Crystal record: Mg2CdPI2Cl (P4/mmm)

Mg2CdPI2Cl was derived from Mg2CdAsBr3 (P4/mmm; itself a randomly generated crystal) by replacing Br by Cl, then replacing As by P, then replacing 66.7% of the Cl by I in an ordered pattern.

We optimised the atoms and lattice with plane-wave PBE in GPAW, keeping the symmetry. For comparison we relaxed it with the machine-learned potential PET-OMAD-S.

Computing times, on virtual CPUs of a shared server
Method | k-points | One run
PBE (GPAW) | 7×7×6 | 2 min on 2 CPUs
PET-OMAD-S | n/a | under 1 s on 1 CPU
One run is the wall time to compute the 7-atom cell from scratch, at fixed geometry with those k-points, plus any analysis of its bands, orbitals and charges, which differs between methods.

The density of states is a broadened average over interpolated bands, and can be 20% or more from the value at the Fermi level itself. The formation energy's elemental references include the I2 molecule and orthorhombic P. The k-mesh alone can make changes of about 3% in the density of states, so its trend here is hardly resolved.

Property | Method and value
Formation energy (eV/atom) | PBE gives −0.732, PET-OMAD-S gives −0.753
Volume per atom (Å³) | PBE gives 26.97, PET-OMAD-S gives 25.75
Bulk modulus (GPa) | PBE gives 42, PET-OMAD-S gives 54
Density of states at E_F (states/eV per atom) | PBE gives 0.10
Shear modulus (GPa) | PBE gives 23, PET-OMAD-S gives 31

It has no band gap in PBE, and the states at the Fermi level are mainly P p and I p.

At 0 K, PET-OMAD-S finds it unstable, with imaginary vibration at the zone centre (down to 88i cm⁻¹).

The crystal is tetragonal (P4/mmm). Its primitive cell in POSCAR format:
Mg2CdPI2Cl
1.0
0 5.6808 0
0 0 5.6808
5.8501 0 0
Mg P Cl I Cd
2 1 1 2 1
Direct
0.5 0 0
0 0.5 0
0.5 0.5 0
0 0 0
0.5 0 0.5
0 0.5 0.5
0.5 0.5 0.5